Relaxed structures: Pm-3m ScPd3(100) on C2/c Rb2PaF7(11-1)

4 cells of ScPd3(100) on 1 of Rb2PaF7(11-1), with [001] along [1-10]; the film is strained by +2.5% and −5.0% in the plane and +1.5% along its normal. The learned potential PET-MAD placed the film on the substrate, for up to three pairs of terminations. DFT then relaxed up to 6 Å on each side of the interface, with the rest of the substrate held and the rest of the film rigid, and the same atoms of each slab alone.

The slab of C2/c Rb2PaF7(11-1) alone (56 F, 8 Pa and 16 Rb atoms), relaxed in r2SCAN+rVV10:
80
Lattice="7.8037 0 0 -0.5909 7.8544 0 0 0 35.84" pbc="T T F"
F 3.363 2.162 7.029
Rb 6.357 1.742 7.585
F 0.927 3.164 7.894
F 4.844 4.072 8.05
F 2.348 5.301 8.447
Pa 2.931 3.265 8.807
F 1.845 1.005 9.309
F 6.658 7.648 9.433
F 4.327 1.798 9.607
Rb 7.067 4.899 9.565
F 6.924 2.242 10.275
Rb 3.594 7.041 10.332
F 3.84 4.306 10.534
F 1.494 3.2 10.585
F 0.844 6.67 10.956
Pa 0.532 0.803 11.096
F 5.778 7.824 11.874
F 2.496 1.052 12.037
Rb 4.94 2.573 12.378
F 6.324 5.169 12.394
F 0.072 2.146 12.768
Rb 1.471 4.673 12.898
F 3.86 6.243 13.177
F -0.014 7.376 13.338
Pa 5.829 6.485 14.08
F 5.523 0.591 14.232
F 4.921 4.237 14.609
F 2.622 2.984 14.768
Rb 2.768 0.221 14.906
F 7.298 5.135 14.912
Rb 7.252 2.439 15.627
F 2.131 5.379 15.62
F 6.807 7.53 15.765
F 4.508 6.277 15.924
F 4.497 2.068 16.301
Pa 3.599 4.029 16.452
F 1.639 3.138 17.194
F 5.569 4.271 17.355
Rb 0.154 5.84 17.635
F 2.158 0.553 17.693
F 3.11 5.368 18.101
Rb 5.114 0.081 18.159
F 7.503 1.651 18.439
F 3.63 2.784 18.599
Pa 1.669 1.893 19.341
F 0.772 3.853 19.493
F 0.17 7.499 19.87
F 5.674 6.246 20.029
F 3.137 0.543 20.174
Rb 5.821 3.483 20.167
F 5.774 0.787 20.881
Rb 2.5 5.701 20.888
F 2.647 2.938 21.026
F 0.347 1.685 21.185
F -0.255 5.331 21.562
Pa 6.652 7.291 21.714
F 4.691 6.4 22.456
F 0.817 7.534 22.616
Rb 3.807 1.222 22.881
F 5.205 3.806 22.98
F 6.747 0.757 23.369
Rb 0.347 3.348 23.412
F 2.771 4.92 23.738
F 6.682 6.009 23.866
Pa 4.736 5.121 24.647
F 3.866 7.107 24.826
F 3.776 2.821 25.135
F 1.49 1.624 25.227
Rb 1.12 6.743 25.429
F 6.158 3.702 25.452
F 0.965 4.111 26.145
Rb 6.058 1.02 26.2
F 5.838 6.118 26.302
F 3.447 4.907 26.449
Pa 2.385 2.682 26.949
F 2.946 0.655 27.272
F 0.494 1.87 27.708
F 4.392 2.752 27.817
Rb 6.737 4.223 28.142
F 1.973 3.797 28.692

The strained slab of Pm-3m ScPd3(100) alone (36 Pd and 12 Sc atoms), relaxed in r2SCAN+rVV10:
48
Lattice="7.8037 0 0 -0.5909 7.8544 0 0 0 23.04" pbc="T T F"
Pd 2.09 3.018 6.573
Pd 5.992 3.018 6.573
Pd 1.795 6.945 6.573
Pd 5.696 6.945 6.573
Sc 0.287 1.054 6.684
Sc 4.189 1.054 6.684
Sc -0.008 4.981 6.684
Sc 3.894 4.981 6.684
Pd 2.238 1.054 8.534
Pd 6.14 1.054 8.534
Pd 0.139 3.018 8.532
Pd 4.041 3.018 8.532
Pd 1.942 4.981 8.534
Pd 5.844 4.981 8.534
Pd -0.156 6.945 8.532
Pd 3.746 6.945 8.532
Sc 0.287 1.054 10.556
Sc 4.189 1.054 10.556
Pd 2.09 3.018 10.55
Pd 5.992 3.018 10.55
Sc -0.009 4.981 10.556
Sc 3.893 4.981 10.556
Pd 1.795 6.945 10.55
Pd 5.697 6.945 10.55
Pd 2.237 1.054 12.531
Pd 6.139 1.054 12.531
Pd 0.14 3.017 12.532
Pd 4.042 3.017 12.532
Pd 1.942 4.981 12.531
Pd 5.844 4.981 12.531
Pd -0.156 6.944 12.532
Pd 3.746 6.944 12.532
Pd 2.09 3.019 14.517
Pd 5.991 3.019 14.517
Pd 1.794 6.946 14.517
Pd 5.696 6.946 14.517
Sc 0.287 1.053 14.591
Sc 4.189 1.053 14.591
Sc -0.009 4.981 14.591
Sc 3.893 4.981 14.591
Pd 2.235 1.054 16.481
Pd 6.137 1.054 16.481
Pd 0.138 3.017 16.483
Pd 4.04 3.017 16.483
Pd 1.94 4.981 16.481
Pd 5.842 4.981 16.481
Pd -0.158 6.944 16.483
Pd 3.744 6.944 16.483

The interface (56 F, 8 Pa, 36 Pd, 16 Rb and 12 Sc atoms), relaxed in r2SCAN+rVV10:
128
Lattice="7.8037 0 0 -0.5909 7.8544 0 0 0 48" pbc="T T F"
F 3.363 2.162 7.139
Rb 6.357 1.742 7.695
F 0.927 3.164 8.004
F 4.844 4.072 8.16
F 2.348 5.301 8.558
Pa 2.931 3.265 8.918
F 1.845 1.005 9.419
F 6.658 7.648 9.544
F 4.327 1.798 9.718
Rb 7.067 4.899 9.675
F 6.924 2.242 10.385
Rb 3.594 7.041 10.442
F 3.84 4.306 10.645
F 1.494 3.2 10.696
F 0.844 6.67 11.066
Pa 0.532 0.803 11.207
F 5.778 7.824 11.984
F 2.496 1.052 12.148
Rb 4.94 2.573 12.489
F 6.324 5.169 12.505
F 0.072 2.146 12.878
Rb 1.471 4.673 13.008
F 3.86 6.243 13.288
F -0.014 7.376 13.449
Pa 5.829 6.485 14.191
F 5.523 0.591 14.342
F 4.921 4.237 14.719
F 2.622 2.984 14.878
Rb 2.768 0.221 15.016
F 7.298 5.135 15.023
Rb 7.252 2.439 15.737
F 2.131 5.379 15.731
F 6.807 7.53 15.875
F 4.508 6.277 16.034
F 4.497 2.068 16.411
Pa 3.599 4.029 16.563
F 1.639 3.138 17.305
F 5.569 4.271 17.466
Rb 0.154 5.84 17.746
F 2.158 0.553 17.803
F 3.11 5.368 18.212
Rb 5.114 0.081 18.269
F 7.503 1.651 18.549
F 3.63 2.784 18.71
Pa 1.669 1.893 19.452
F 0.772 3.853 19.604
F 0.17 7.499 19.981
F 5.674 6.246 20.139
F 3.137 0.543 20.284
Rb 5.821 3.483 20.277
F 5.774 0.787 20.992
Rb 2.5 5.701 20.998
F 2.647 2.938 21.137
F 0.347 1.685 21.295
F -0.255 5.331 21.672
Pa 6.652 7.291 21.824
F 4.691 6.4 22.566
F 0.817 7.534 22.727
Rb 3.834 1.253 22.982
F 5.13 3.786 23.091
F 6.712 0.698 23.506
Rb 0.255 3.252 23.61
F 2.732 4.811 23.832
F 6.694 5.932 23.963
Pa 4.681 5.216 24.683
F 3.713 7.142 24.937
F 3.333 2.229 25.549
F 5.833 3.617 25.575
Rb 1.028 6.774 25.65
F 0.792 1.527 25.902
F 0.826 4.105 26.212
F 5.766 6.241 26.311
F 3.444 4.713 26.431
Rb 5.811 1.035 26.717
Pa 2.086 2.681 27.273
F 2.506 0.668 27.855
Rb 6.444 4.436 28.127
F 4.045 2.787 28.282
F 0.259 2.209 28.409
F 1.782 4.341 28.646
Pd 2.2 0.709 30.874
Pd 6.034 0.743 30.916
Pd 0.05 2.679 30.905
Pd 3.971 2.72 30.863
Pd 1.784 4.756 30.906
Pd 3.692 6.616 30.914
Pd -0.301 6.702 30.933
Pd 5.741 4.704 31.032
Sc 4.09 0.759 32.845
Pd 2.017 2.711 32.84
Sc 0.208 0.761 32.864
Pd 5.905 2.701 32.878
Sc -0.082 4.665 32.877
Sc 3.774 4.68 32.879
Pd 1.703 6.637 32.87
Pd 5.592 6.669 32.902
Pd 2.148 0.753 34.865
Pd 6.046 0.757 34.883
Pd 0.057 2.711 34.865
Pd 3.949 2.715 34.865
Pd 1.854 4.677 34.874
Pd 5.753 4.679 34.87
Pd -0.247 6.643 34.875
Pd 3.65 6.65 34.879
Sc 0.196 0.753 36.845
Sc 4.098 0.753 36.845
Sc -0.099 4.68 36.845
Sc 3.803 4.68 36.845
Pd 2 2.717 36.863
Pd 5.902 2.717 36.863
Pd 1.704 6.645 36.863
Pd 5.606 6.645 36.863
Pd 2.147 0.753 38.879
Pd 6.048 0.753 38.879
Pd 0.049 2.716 38.879
Pd 3.951 2.716 38.879
Pd 1.851 4.68 38.879
Pd 5.753 4.68 38.879
Pd -0.247 6.643 38.879
Pd 3.655 6.643 38.879
Pd 1.996 2.715 40.814
Pd 5.898 2.715 40.814
Pd 1.7 6.642 40.814
Pd 5.602 6.642 40.814
Sc 0.197 0.753 40.853
Sc 4.098 0.753 40.853
Sc -0.099 4.681 40.853
Sc 3.803 4.681 40.853

The strained slab of Pm-3m ScPd3(100) alone (36 Pd and 12 Sc atoms), relaxed in r2SCAN+rVV10:
48
Lattice="7.8037 0 0 -0.5909 7.8544 0 0 0 23.04" pbc="T T F"
Pd 2.154 0.751 6.55
Pd 6.056 0.751 6.55
Pd 0.056 2.714 6.544
Pd 3.957 2.714 6.544
Pd 1.859 4.678 6.55
Pd 5.76 4.678 6.55
Pd -0.24 6.641 6.544
Pd 3.662 6.641 6.544
Sc 0.203 0.751 8.497
Sc 4.105 0.751 8.497
Pd 2.006 2.714 8.494
Pd 5.908 2.714 8.494
Sc -0.092 4.678 8.497
Sc 3.81 4.678 8.497
Pd 1.711 6.641 8.494
Pd 5.613 6.641 8.494
Pd 2.154 0.751 10.501
Pd 6.056 0.751 10.501
Pd 0.056 2.714 10.5
Pd 3.958 2.714 10.5
Pd 1.859 4.678 10.501
Pd 5.761 4.678 10.501
Pd -0.24 6.641 10.5
Pd 3.662 6.641 10.5
Sc 0.203 0.75 12.476
Sc 4.105 0.75 12.476
Pd 2.007 2.715 12.494
Pd 5.909 2.715 12.494
Sc -0.092 4.678 12.476
Sc 3.81 4.678 12.476
Pd 1.711 6.642 12.494
Pd 5.613 6.642 12.494
Pd 2.154 0.75 14.509
Pd 6.055 0.75 14.509
Pd 0.056 2.713 14.509
Pd 3.958 2.713 14.509
Pd 1.858 4.678 14.509
Pd 5.76 4.678 14.509
Pd -0.24 6.64 14.509
Pd 3.662 6.64 14.509
Pd 2.003 2.712 16.445
Pd 5.905 2.712 16.445
Pd 1.707 6.639 16.445
Pd 5.609 6.639 16.445
Sc 0.204 0.751 16.483
Sc 4.106 0.751 16.483
Sc -0.092 4.678 16.483
Sc 3.81 4.678 16.483
